Relaxed surfaces of YZr4N4 (I4/m)

Miller indices refer to the conventional cell with roughly a = 7.5 Å, c = 4.6 Å. A slab's termination, or an adsorbate's site, needn't be the most stable one. Unless it was free, the lattice is the bulk crystal's, which may come from another functional.

A (310) slab (16 N, 4 Y and 16 Zr atoms), relaxed in RPBE:
36
Lattice="4.6084 0 0 2.3042 11.8306 0 0 0 22.6824" pbc="T T F"
Y 4.608 2.322 7.673
N 4.609 4.821 7.736
N 4.608 9.445 7.715
N 2.304 7.122 7.81
Zr 2.304 9.434 7.841
N 2.303 11.726 7.785
Zr 2.304 4.962 7.859
Zr 4.608 7.17 7.992
Zr 4.608 11.597 7.979
N 2.304 4.733 10.027
Zr 4.608 4.677 9.998
N 4.608 2.359 10.089
N 4.609 7.031 10.145
N 2.304 0.056 10.168
Zr 4.609 0.116 10.163
Zr 2.304 6.988 10.229
Y 4.608 9.454 10.243
Zr 2.304 2.391 10.257
Y 2.305 4.743 12.439
Zr 4.608 11.806 12.425
Zr 4.608 2.25 12.519
N 2.304 2.31 12.514
N 2.304 7.166 12.537
Zr 4.609 7.209 12.453
N 4.609 0.007 12.594
Zr 2.304 9.52 12.685
N 4.609 9.463 12.656
Zr 2.305 2.599 14.703
Zr 2.304 7.027 14.69
Zr 4.609 4.763 14.841
Zr 4.609 9.235 14.823
N 4.609 2.471 14.897
N 4.608 7.075 14.872
N 2.304 9.375 14.946
Y 4.609 0.044 15.01
N 2.304 4.751 14.968

A (310) slab with N added as an adsorbate (33 N, 8 Y and 32 Zr atoms), relaxed in RPBE with the first 36 atoms held:
73
Lattice="9.2167 0 0 2.3042 11.8306 0 0 0 22.6824" pbc="T T F"
Y 4.608 2.322 6.423
Y 9.216 2.322 6.423
N 4.609 4.821 6.486
N 9.217 4.821 6.486
N 4.608 9.445 6.465
N 9.217 9.445 6.465
N 2.303 11.726 6.535
N 6.912 11.726 6.535
Zr 2.304 4.962 6.609
Zr 6.912 4.962 6.609
N 2.304 7.122 6.56
N 6.913 7.122 6.56
Zr 2.304 9.434 6.591
Zr 6.912 9.434 6.591
Zr 4.608 7.17 6.742
Zr 9.217 7.17 6.742
Zr 4.608 11.597 6.729
Zr 9.216 11.597 6.729
Zr 4.608 4.677 8.748
Zr 9.216 4.677 8.748
N 4.608 2.359 8.839
N 9.216 2.359 8.839
N 2.304 4.733 8.777
N 6.912 4.733 8.777
N 2.304 0.056 8.918
Zr 4.609 0.116 8.913
N 6.912 0.056 8.918
Zr 9.217 0.116 8.913
N 4.609 7.031 8.895
N 9.217 7.031 8.895
Zr 2.304 2.391 9.007
Zr 6.913 2.391 9.007
Zr 2.304 6.988 8.979
Zr 6.912 6.988 8.979
Y 4.608 9.454 8.993
Y 9.216 9.454 8.993
Zr 4.629 2.263 11.25
Y 2.309 4.738 11.195
Y 6.908 4.75 11.193
Zr 4.605 7.21 11.195
Zr 9.22 7.204 11.204
Zr 9.217 11.805 11.154
N 0.003 0.014 11.338
N 4.606 0.013 11.338
N 2.304 2.295 11.269
N 6.912 2.307 11.273
Zr 9.195 2.265 11.252
N 2.308 7.16 11.291
N 6.907 7.165 11.297
Zr 4.608 11.813 11.26
Zr 2.284 9.504 11.42
N 4.609 9.486 11.394
Zr 6.932 9.507 11.419
N 9.217 9.468 11.406
Zr 2.306 2.478 13.427
Zr 2.332 7.041 13.446
Zr 6.884 7.041 13.448
Zr 6.909 2.618 13.46
Zr 4.608 9.359 13.531
N 2.303 0.022 13.611
N 4.619 2.468 13.645
N 9.206 2.47 13.648
Zr 9.247 4.748 13.581
Zr 4.579 4.76 13.578
N 9.219 7.07 13.638
Zr 9.218 9.22 13.572
Y 0.027 0.043 13.736
Y 4.58 0.043 13.737
N 2.308 4.733 13.709
N 6.907 4.759 13.708
N 4.604 7.103 13.655
N 2.291 9.382 13.684
N 6.923 9.381 13.681

A (310) slab with N added as an adsorbate (33 N, 8 Y and 32 Zr atoms), relaxed in r2SCAN with the first 36 atoms held:
73
Lattice="9.147 0 0 2.2868 11.741 0 0 0 22.6129" pbc="T T F"
Y 4.574 2.304 6.406
Y 9.147 2.304 6.406
N 4.574 4.781 6.499
N 9.147 4.781 6.499
N 4.574 9.371 6.462
N 9.147 9.371 6.462
N 2.287 11.633 6.539
N 6.86 11.633 6.539
Zr 2.287 4.912 6.593
Zr 6.86 4.912 6.593
N 2.287 7.061 6.561
N 6.86 7.061 6.561
Zr 2.287 9.361 6.566
Zr 6.86 9.361 6.566
Zr 4.574 7.112 6.724
Zr 9.147 7.112 6.724
Zr 4.574 11.513 6.71
Zr 9.147 11.513 6.71
Zr 4.574 4.641 8.738
Zr 9.147 4.641 8.738
N 2.287 4.696 8.739
N 6.86 4.696 8.739
N 4.574 2.335 8.809
N 9.147 2.335 8.809
N 2.287 0.061 8.886
Zr 4.574 0.105 8.89
N 6.86 0.061 8.886
Zr 9.147 0.105 8.89
N 4.574 6.974 8.856
N 9.147 6.974 8.856
Zr 2.287 2.374 8.983
Zr 6.86 2.374 8.983
Zr 2.287 6.941 8.958
Zr 6.86 6.941 8.958
Y 4.574 9.38 8.965
Y 9.147 9.38 8.965
Zr 4.571 7.147 11.146
Zr 9.147 11.712 11.108
N 2.287 2.27 11.236
Zr 4.595 2.257 11.205
N 6.86 2.28 11.236
Zr 9.126 2.259 11.208
Y 2.291 4.703 11.152
Y 6.856 4.713 11.151
Zr 9.15 7.142 11.155
Zr 4.573 11.721 11.214
N 0.004 0.019 11.301
N 4.57 0.018 11.302
N 2.29 7.108 11.262
N 6.856 7.112 11.268
Zr 2.268 9.43 11.36
N 4.574 9.419 11.363
Zr 6.88 9.433 11.359
N 9.147 9.394 11.374
Zr 2.289 2.457 13.374
Zr 6.856 2.593 13.41
Zr 2.314 6.987 13.394
Zr 6.833 6.988 13.397
N 2.286 0.014 13.534
Zr 4.546 4.724 13.526
Zr 9.176 4.712 13.538
Zr 9.149 9.161 13.519
Zr 4.574 9.295 13.477
N 4.583 2.446 13.573
N 9.139 2.45 13.575
N 2.291 4.696 13.641
N 6.857 4.724 13.644
N 9.15 7.018 13.564
N 4.57 7.052 13.583
N 2.277 9.312 13.602
N 6.869 9.312 13.6
Y 0.021 0.042 13.683
Y 4.553 0.042 13.684

A (310) slab with H added as an adsorbate (1 H, 32 N, 8 Y and 32 Zr atoms), relaxed in RPBE with the first 36 atoms held:
73
Lattice="9.2167 0 0 2.3042 11.8306 0 0 0 22.6824" pbc="T T F"
Y 4.608 2.322 6.423
Y 9.216 2.322 6.423
N 4.609 4.821 6.486
N 9.217 4.821 6.486
N 4.608 9.445 6.465
N 9.217 9.445 6.465
N 2.303 11.726 6.535
N 6.912 11.726 6.535
Zr 2.304 4.962 6.609
Zr 6.912 4.962 6.609
N 2.304 7.122 6.56
N 6.913 7.122 6.56
Zr 2.304 9.434 6.591
Zr 6.912 9.434 6.591
Zr 4.608 7.17 6.742
Zr 9.217 7.17 6.742
Zr 4.608 11.597 6.729
Zr 9.216 11.597 6.729
Zr 4.608 4.677 8.748
Zr 9.216 4.677 8.748
N 4.608 2.359 8.839
N 9.216 2.359 8.839
N 2.304 4.733 8.777
N 6.912 4.733 8.777
N 2.304 0.056 8.918
Zr 4.609 0.116 8.913
N 6.912 0.056 8.918
Zr 9.217 0.116 8.913
N 4.609 7.031 8.895
N 9.217 7.031 8.895
Zr 2.304 2.391 9.007
Zr 6.913 2.391 9.007
Zr 2.304 6.988 8.979
Zr 6.912 6.988 8.979
Y 4.608 9.454 8.993
Y 9.216 9.454 8.993
Y 2.307 4.743 11.188
Y 6.91 4.744 11.189
Zr 4.608 7.209 11.199
Zr 9.217 7.212 11.201
Zr 4.608 11.819 11.165
Zr 9.217 11.805 11.177
N 4.609 0.011 11.344
N 9.217 0.011 11.344
N 2.304 2.315 11.252
Zr 4.612 2.259 11.26
N 6.912 2.313 11.262
Zr 9.212 2.259 11.262
N 2.303 7.162 11.289
N 6.913 7.163 11.289
Zr 2.307 9.519 11.436
N 4.609 9.461 11.407
Zr 6.91 9.519 11.437
N 9.217 9.462 11.401
H 2.304 0.235 13.414
Zr 2.305 2.599 13.44
Zr 6.912 2.593 13.449
Zr 2.299 7.025 13.442
Zr 6.918 7.028 13.442
N 4.606 2.479 13.644
N 9.22 2.478 13.643
Zr 4.608 4.754 13.596
Zr 9.216 4.753 13.595
N 4.609 7.077 13.63
N 9.216 7.074 13.625
Zr 4.608 9.213 13.573
Zr 9.218 9.241 13.569
Y 4.635 0.047 13.745
Y 9.19 0.048 13.745
N 2.304 4.755 13.716
N 6.914 4.753 13.717
N 2.307 9.374 13.696
N 6.908 9.373 13.695

A (310) slab with H added as an adsorbate (1 H, 32 N, 8 Y and 32 Zr atoms), relaxed in RPBE with the first 36 atoms held:
73
Lattice="9.2167 0 0 2.3042 11.8306 0 0 0 22.6824" pbc="T T F"
Y 4.608 2.322 6.423
Y 9.216 2.322 6.423
N 4.609 4.821 6.486
N 9.217 4.821 6.486
N 4.608 9.445 6.465
N 9.217 9.445 6.465
N 2.303 11.726 6.535
N 6.912 11.726 6.535
Zr 2.304 4.962 6.609
Zr 6.912 4.962 6.609
N 2.304 7.122 6.56
N 6.913 7.122 6.56
Zr 2.304 9.434 6.591
Zr 6.912 9.434 6.591
Zr 4.608 7.17 6.742
Zr 9.217 7.17 6.742
Zr 4.608 11.597 6.729
Zr 9.216 11.597 6.729
Zr 4.608 4.677 8.748
Zr 9.216 4.677 8.748
N 4.608 2.359 8.839
N 9.216 2.359 8.839
N 2.304 4.733 8.777
N 6.912 4.733 8.777
N 2.304 0.056 8.918
Zr 4.609 0.116 8.913
N 6.912 0.056 8.918
Zr 9.217 0.116 8.913
N 4.609 7.031 8.895
N 9.217 7.031 8.895
Zr 2.304 2.391 9.007
Zr 6.913 2.391 9.007
Zr 2.304 6.988 8.979
Zr 6.912 6.988 8.979
Y 4.608 9.454 8.993
Y 9.216 9.454 8.993
N 6.913 2.323 11.249
Y 2.306 4.736 11.192
Y 6.91 4.754 11.179
Zr 4.606 7.217 11.199
Zr 9.219 7.208 11.196
Zr 4.608 11.798 11.179
Zr 9.217 11.801 11.166
Zr 4.608 2.248 11.274
Zr 9.217 2.25 11.274
N 2.303 2.297 11.285
N 2.304 7.163 11.289
N 6.912 7.169 11.288
N 4.613 0.009 11.357
N 9.212 0.011 11.357
Zr 2.293 9.522 11.437
N 4.608 9.468 11.413
Zr 6.924 9.522 11.438
N 9.217 9.454 11.401
Zr 6.908 2.63 13.414
Zr 2.308 7.026 13.438
Zr 6.909 7.032 13.438
Zr 2.308 2.583 13.467
N 4.617 2.475 13.648
N 9.209 2.476 13.646
Zr 4.606 4.763 13.593
Zr 9.219 4.758 13.613
N 4.607 7.089 13.622
N 9.218 7.059 13.615
Zr 9.219 9.233 13.603
Zr 4.607 9.254 13.573
N 2.306 4.739 13.72
N 6.912 4.777 13.714
N 2.315 9.356 13.681
N 6.901 9.364 13.684
Y 4.766 0.006 13.797
Y 9.057 0.007 13.799
H 9.223 10.965 14.787

A (310) slab with OH added as an adsorbate (1 H, 32 N, 1 O, 8 Y and 32 Zr atoms), relaxed in RPBE with the first 36 atoms held:
74
Lattice="9.2167 0 0 2.3042 11.8306 0 0 0 22.6824" pbc="T T F"
Y 4.608 2.322 6.423
Y 9.216 2.322 6.423
N 4.609 4.821 6.486
N 9.217 4.821 6.486
N 4.608 9.445 6.465
N 9.217 9.445 6.465
N 2.303 11.726 6.535
N 6.912 11.726 6.535
Zr 2.304 4.962 6.609
Zr 6.912 4.962 6.609
N 2.304 7.122 6.56
N 6.913 7.122 6.56
Zr 2.304 9.434 6.591
Zr 6.912 9.434 6.591
Zr 4.608 7.17 6.742
Zr 9.217 7.17 6.742
Zr 4.608 11.597 6.729
Zr 9.216 11.597 6.729
Zr 4.608 4.677 8.748
Zr 9.216 4.677 8.748
N 4.608 2.359 8.839
N 9.216 2.359 8.839
N 2.304 4.733 8.777
N 6.912 4.733 8.777
N 2.304 0.056 8.918
Zr 4.609 0.116 8.913
N 6.912 0.056 8.918
Zr 9.217 0.116 8.913
N 4.609 7.031 8.895
N 9.217 7.031 8.895
Zr 2.304 2.391 9.007
Zr 6.913 2.391 9.007
Zr 2.304 6.988 8.979
Zr 6.912 6.988 8.979
Y 4.608 9.454 8.993
Y 9.216 9.454 8.993
N 6.913 2.322 11.241
Y 2.308 4.735 11.194
Y 6.908 4.756 11.179
Zr 4.606 7.219 11.2
Zr 9.219 7.21 11.198
Zr 4.608 11.799 11.181
Zr 9.217 11.793 11.182
Zr 4.606 2.246 11.274
Zr 9.219 2.248 11.275
N 2.303 2.297 11.285
N 2.304 7.164 11.286
N 6.912 7.171 11.284
N 4.611 0.011 11.359
N 9.214 0.013 11.359
N 9.217 9.445 11.401
Zr 2.294 9.527 11.442
N 4.608 9.471 11.417
Zr 6.923 9.528 11.443
Zr 6.906 2.639 13.399
Zr 2.313 7.024 13.435
Zr 6.904 7.031 13.435
Zr 2.31 2.584 13.471
N 9.206 2.472 13.649
Zr 4.607 4.765 13.591
Zr 9.218 4.758 13.615
N 4.607 7.089 13.622
N 9.218 7.076 13.606
Zr 9.221 9.241 13.613
Zr 4.606 9.253 13.577
N 4.62 2.466 13.653
N 2.303 4.737 13.724
N 6.915 4.787 13.721
N 2.319 9.346 13.684
N 6.897 9.355 13.686
Y 4.805 0.016 13.824
Y 9.018 0.019 13.825
O 9.223 11.021 15.078
H 9.226 10.76 16.018

A (310) slab with OH added as an adsorbate (1 H, 32 N, 1 O, 8 Y and 32 Zr atoms), relaxed in RPBE with the first 36 atoms held:
74
Lattice="9.2167 0 0 2.3042 11.8306 0 0 0 22.6824" pbc="T T F"
Y 4.608 2.322 6.423
Y 9.216 2.322 6.423
N 4.609 4.821 6.486
N 9.217 4.821 6.486
N 4.608 9.445 6.465
N 9.217 9.445 6.465
N 2.303 11.726 6.535
N 6.912 11.726 6.535
Zr 2.304 4.962 6.609
Zr 6.912 4.962 6.609
N 2.304 7.122 6.56
N 6.913 7.122 6.56
Zr 2.304 9.434 6.591
Zr 6.912 9.434 6.591
Zr 4.608 7.17 6.742
Zr 9.217 7.17 6.742
Zr 4.608 11.597 6.729
Zr 9.216 11.597 6.729
Zr 4.608 4.677 8.748
Zr 9.216 4.677 8.748
N 4.608 2.359 8.839
N 9.216 2.359 8.839
N 2.304 4.733 8.777
N 6.912 4.733 8.777
N 2.304 0.056 8.918
Zr 4.609 0.116 8.913
N 6.912 0.056 8.918
Zr 9.217 0.116 8.913
N 4.609 7.031 8.895
N 9.217 7.031 8.895
Zr 2.304 2.391 9.007
Zr 6.913 2.391 9.007
Zr 2.304 6.988 8.979
Zr 6.912 6.988 8.979
Y 4.608 9.454 8.993
Y 9.216 9.454 8.993
Y 2.305 4.744 11.186
Y 6.912 4.742 11.185
Zr 4.608 7.217 11.196
Zr 9.217 7.213 11.195
Zr 4.608 11.792 11.177
Zr 9.217 11.802 11.172
N 4.61 0.017 11.345
N 9.215 0.011 11.336
Zr 4.606 2.243 11.268
N 2.313 2.324 11.266
N 6.902 2.324 11.265
Zr 9.217 2.256 11.265
N 2.312 7.149 11.294
N 6.904 7.15 11.295
Zr 2.308 9.52 11.436
N 4.608 9.457 11.394
Zr 6.908 9.521 11.435
N 9.217 9.463 11.403
Zr 2.285 2.596 13.44
Zr 6.929 2.594 13.441
Zr 2.294 7.031 13.44
Zr 6.923 7.03 13.439
N 4.609 2.466 13.617
Zr 9.216 4.76 13.592
N 4.61 7.07 13.592
N 9.215 7.076 13.622
Zr 4.609 9.233 13.565
Zr 9.216 9.236 13.572
N 9.217 2.469 13.656
N 2.285 4.751 13.668
N 6.926 4.752 13.664
N 2.302 9.365 13.698
N 6.914 9.366 13.697
Y 0.008 0.035 13.753
Y 4.6 0.042 13.755
Zr 4.609 4.765 13.972
O 4.596 4.803 15.967
H 4.264 4.341 16.746

A (310) slab with N2YZr4 beyond the crystal's formula (38 N, 10 Y and 40 Zr atoms), relaxed in r2SCAN:
88
Lattice="9.147 0 0 2.2868 11.741 0 0 0 24.9611" pbc="T T F"
Y 9.15 2.433 7.613
Y 4.572 2.36 7.663
N 4.55 9.334 7.678
N 9.17 9.332 7.678
N 6.86 11.62 7.719
N 4.582 4.77 7.766
N 9.14 4.765 7.776
N 2.286 7.033 7.796
N 6.861 7.032 7.825
Zr 2.286 9.171 7.76
Zr 2.304 4.888 7.903
Zr 6.843 4.896 7.902
Zr 6.859 9.29 7.855
Zr 4.698 11.486 7.914
Zr 9.022 11.487 7.909
Zr 4.587 7.07 8.012
Zr 9.134 7.065 8.01
Zr 4.576 4.63 10.041
Zr 9.145 4.63 10.046
N 2.279 0.051 10.099
Zr 4.574 0.102 10.09
N 6.868 0.051 10.089
Zr 9.146 0.143 10.114
N 4.573 2.336 10.086
N 9.149 2.355 10.072
N 2.288 4.691 10.075
N 6.86 4.697 10.08
Zr 2.281 2.367 10.202
Zr 6.867 2.373 10.195
Zr 2.287 6.93 10.223
Zr 6.86 6.934 10.234
N 4.574 6.975 10.187
N 9.145 6.976 10.182
Y 4.534 9.373 10.167
Y 9.188 9.371 10.167
Zr 4.576 11.701 12.304
Zr 9.144 11.707 12.289
N 4.575 0.007 12.4
N 9.146 0.009 12.389
N 2.29 2.274 12.441
N 6.857 2.277 12.436
Zr 4.572 2.229 12.475
Zr 9.148 2.227 12.482
Y 2.291 4.697 12.478
Y 6.856 4.696 12.483
N 2.29 7.116 12.525
N 6.857 7.119 12.52
Zr 4.575 7.164 12.486
Zr 9.146 7.166 12.479
N 4.572 9.386 12.561
N 9.148 9.384 12.572
Zr 2.29 9.427 12.672
Zr 6.858 9.433 12.657
Zr 2.287 2.459 14.727
Zr 6.86 2.462 14.738
Y 4.613 0.02 14.794
Y 9.106 0.022 14.794
N 4.573 2.417 14.774
N 9.149 2.417 14.779
Zr 2.28 7.02 14.766
Zr 6.866 7.026 14.759
Zr 9.148 9.25 14.847
N 2.287 4.696 14.881
N 6.859 4.702 14.886
Zr 4.571 4.763 14.92
Zr 9.149 4.762 14.916
N 9.145 7.038 14.889
N 4.574 7.057 14.875
N 2.279 9.342 14.872
Zr 4.573 9.291 14.871
N 6.868 9.342 14.862
Zr 4.56 2.323 16.949
Zr 9.16 2.328 16.952
Zr 6.736 9.648 17.047
Zr 2.288 0.103 17.106
N 2.286 2.361 17.136
Zr 2.304 4.497 17.059
Zr 6.843 4.505 17.058
Zr 2.412 9.647 17.052
Zr 6.861 0.222 17.201
N 6.861 2.36 17.165
N 4.565 4.623 17.195
N 9.154 4.627 17.186
N 4.573 9.513 17.242
N 4.597 0.059 17.283
N 9.124 0.061 17.283
Y 4.575 7.033 17.298
Y 9.144 6.959 17.348

A (310) slab with YZr4 beyond the crystal's formula (36 N, 10 Y and 40 Zr atoms), relaxed in r2SCAN:
86
Lattice="9.147 0 0 2.2868 11.741 0 0 0 24.9611" pbc="T T F"
Y 9.147 2.414 7.603
Y 4.571 2.367 7.662
N 9.139 4.767 7.672
N 4.553 9.326 7.704
N 9.16 9.331 7.661
N 6.857 11.624 7.716
N 4.58 4.756 7.82
N 2.301 7.024 7.755
N 6.845 7.025 7.758
Zr 9.127 7.059 7.848
Zr 2.264 9.16 7.807
Zr 2.252 4.901 7.893
Zr 6.888 4.908 7.889
Zr 6.881 9.258 7.851
Zr 4.705 11.464 7.906
Zr 9.017 11.474 7.902
Zr 4.587 7.068 7.986
N 9.147 2.33 10.038
Zr 4.573 4.64 10.044
Zr 9.145 4.593 9.988
N 2.29 0.037 10.087
N 6.858 0.034 10.093
Zr 4.576 0.091 10.086
Zr 9.144 0.111 10.094
N 4.573 2.334 10.074
N 2.301 4.681 10.078
N 6.843 4.686 10.078
Zr 2.273 2.374 10.187
Zr 6.873 2.378 10.181
Zr 2.308 6.92 10.217
Zr 6.843 6.925 10.229
N 4.577 6.958 10.167
Y 4.558 9.366 10.175
Y 9.162 9.367 10.158
Zr 9.147 2.2 12.328
Zr 4.566 11.702 12.305
Zr 9.152 11.715 12.299
N 4.574 0.017 12.399
Zr 4.569 2.239 12.449
N 2.287 2.278 12.438
N 6.858 2.282 12.439
N 2.285 11.725 12.376
Y 2.191 4.697 12.479
Y 6.956 4.695 12.482
N 2.289 7.11 12.522
N 6.86 7.114 12.523
Zr 4.578 7.153 12.513
Zr 9.147 7.193 12.634
N 4.573 9.376 12.562
N 9.149 9.409 12.585
Zr 2.281 9.419 12.662
Zr 6.868 9.431 12.656
Zr 2.304 2.468 14.732
Zr 6.839 2.473 14.744
Y 4.589 0.026 14.786
Y 9.132 0.026 14.803
N 4.57 2.434 14.794
Zr 2.274 7.015 14.78
Zr 6.874 7.019 14.774
N 2.304 4.707 14.883
N 6.846 4.712 14.883
Zr 4.574 4.753 14.917
N 4.574 7.058 14.887
N 9.147 7.062 14.923
Zr 4.571 9.301 14.875
Zr 9.15 9.282 14.867
N 2.289 9.359 14.868
N 6.857 9.356 14.874
Zr 9.149 4.8 14.973
Zr 4.56 2.324 16.975
Zr 2.266 0.135 17.11
Zr 9.167 2.334 17.113
Zr 2.259 4.485 17.072
Zr 6.895 4.492 17.069
N 4.567 4.637 17.141
Zr 2.417 9.66 17.059
Zr 6.729 9.67 17.055
Zr 6.883 0.233 17.154
N 2.302 2.368 17.203
N 6.846 2.369 17.206
N 4.577 9.51 17.245
N 4.594 0.066 17.257
N 9.134 0.061 17.3
N 9.155 4.626 17.289
Y 4.576 7.026 17.299
Y 9.147 6.978 17.358

A (310) slab with N2YZr4 beyond the crystal's formula (18 N, 5 Y and 20 Zr atoms), relaxed in r2SCAN:
43
Lattice="4.5735 0 0 2.2868 11.741 0 0 0 24.9611" pbc="T T F"
Y 4.574 2.413 7.625
N 4.574 9.323 7.668
N 4.574 4.761 7.784
N 2.287 7.03 7.81
Zr 2.287 9.186 7.795
Zr 2.287 4.893 7.917
Zr 4.574 11.492 7.912
Zr 4.574 7.065 8.016
Zr 4.574 4.619 10.045
N 2.287 0.04 10.106
Zr 4.574 0.128 10.105
N 4.574 2.362 10.104
N 2.287 4.7 10.089
Zr 2.287 2.346 10.18
Zr 2.287 6.95 10.223
N 4.574 6.975 10.195
Y 4.574 9.386 10.158
Zr 4.574 11.704 12.297
N 4.574 0.01 12.387
N 2.287 2.277 12.437
Zr 4.574 2.218 12.48
Y 2.287 4.696 12.481
N 2.287 7.116 12.524
Zr 4.574 7.174 12.481
N 4.574 9.383 12.574
Zr 2.287 9.43 12.664
Zr 2.287 2.443 14.738
Y 4.574 0.007 14.803
N 4.574 2.418 14.766
Zr 2.287 7.047 14.781
N 2.287 4.693 14.872
Zr 4.574 4.773 14.916
N 4.574 7.031 14.858
Zr 4.574 9.265 14.856
N 2.287 9.352 14.855
Zr 4.574 2.328 16.945
Zr 2.287 4.5 17.044
Zr 2.287 9.641 17.049
Zr 2.287 0.207 17.166
N 2.287 2.362 17.151
N 4.574 4.632 17.177
N 4.574 0.07 17.294
Y 4.574 6.979 17.336

A (310) slab with N2Y2Zr8 beyond the crystal's formula (34 N, 10 Y and 40 Zr atoms), relaxed in r2SCAN:
84
Lattice="9.147 0 0 2.2868 11.741 0 0 0 24.9611" pbc="T T F"
Y 4.571 2.429 7.623
Y 9.147 2.395 7.615
N 9.143 9.321 7.641
N 9.146 4.757 7.681
N 4.577 9.315 7.694
N 4.573 4.743 7.831
N 2.304 7.023 7.764
N 6.842 7.017 7.757
Zr 2.262 9.172 7.837
Zr 6.883 9.164 7.811
Zr 2.235 4.904 7.9
Zr 6.91 4.902 7.898
Zr 9.148 7.058 7.86
Zr 4.594 11.468 7.915
Zr 9.125 11.481 7.908
Zr 4.571 7.061 7.99
Zr 4.574 4.631 10.047
Zr 9.146 4.582 9.987
N 2.299 0.032 10.097
N 6.848 0.033 10.106
Zr 4.575 0.123 10.117
Zr 9.146 0.093 10.084
N 9.147 2.329 10.063
N 4.573 2.363 10.094
N 2.302 4.685 10.086
N 6.844 4.684 10.084
Y 9.131 9.384 10.147
Zr 2.284 2.36 10.174
Zr 6.863 2.36 10.174
Zr 2.302 6.93 10.214
Zr 6.848 6.929 10.218
N 4.575 6.958 10.168
Y 4.586 9.376 10.17
Zr 9.147 2.192 12.325
Zr 4.56 11.704 12.303
Zr 9.159 11.71 12.309
N 4.573 0.023 12.388
N 2.282 2.279 12.438
N 6.866 2.282 12.442
N 2.286 11.729 12.379
Zr 4.573 2.238 12.458
Y 2.179 4.696 12.48
Y 6.968 4.697 12.481
N 2.281 7.111 12.519
N 6.865 7.114 12.523
Zr 4.574 7.155 12.503
Zr 9.147 7.201 12.636
N 4.574 9.369 12.573
N 9.148 9.405 12.582
Zr 2.275 9.423 12.652
Zr 6.873 9.43 12.658
Zr 2.299 2.464 14.743
Zr 6.845 2.463 14.747
Y 0.016 0.009 14.814
Y 4.561 0.017 14.791
N 4.572 2.435 14.793
Zr 2.284 7.033 14.787
Zr 6.863 7.033 14.787
Zr 4.572 9.27 14.844
N 2.303 4.709 14.877
N 6.845 4.708 14.875
Zr 4.573 4.762 14.914
N 4.574 7.03 14.867
N 9.147 7.064 14.898
Zr 9.148 9.3 14.877
N 2.299 9.36 14.856
N 6.848 9.36 14.864
Zr 9.148 4.811 14.974
Zr 4.576 2.332 16.971
Zr 6.839 9.665 17.046
Zr 2.264 0.229 17.15
Zr 6.885 0.22 17.124
Zr 9.146 2.334 17.101
Zr 2.237 4.491 17.063
Zr 6.912 4.489 17.061
N 4.574 4.65 17.13
Zr 2.309 9.653 17.053
N 2.305 2.376 17.204
N 6.843 2.37 17.197
N 4.57 0.078 17.267
N 9.151 0.072 17.32
N 9.148 4.635 17.28
Y 4.576 6.964 17.338
Y 9.147 6.998 17.346
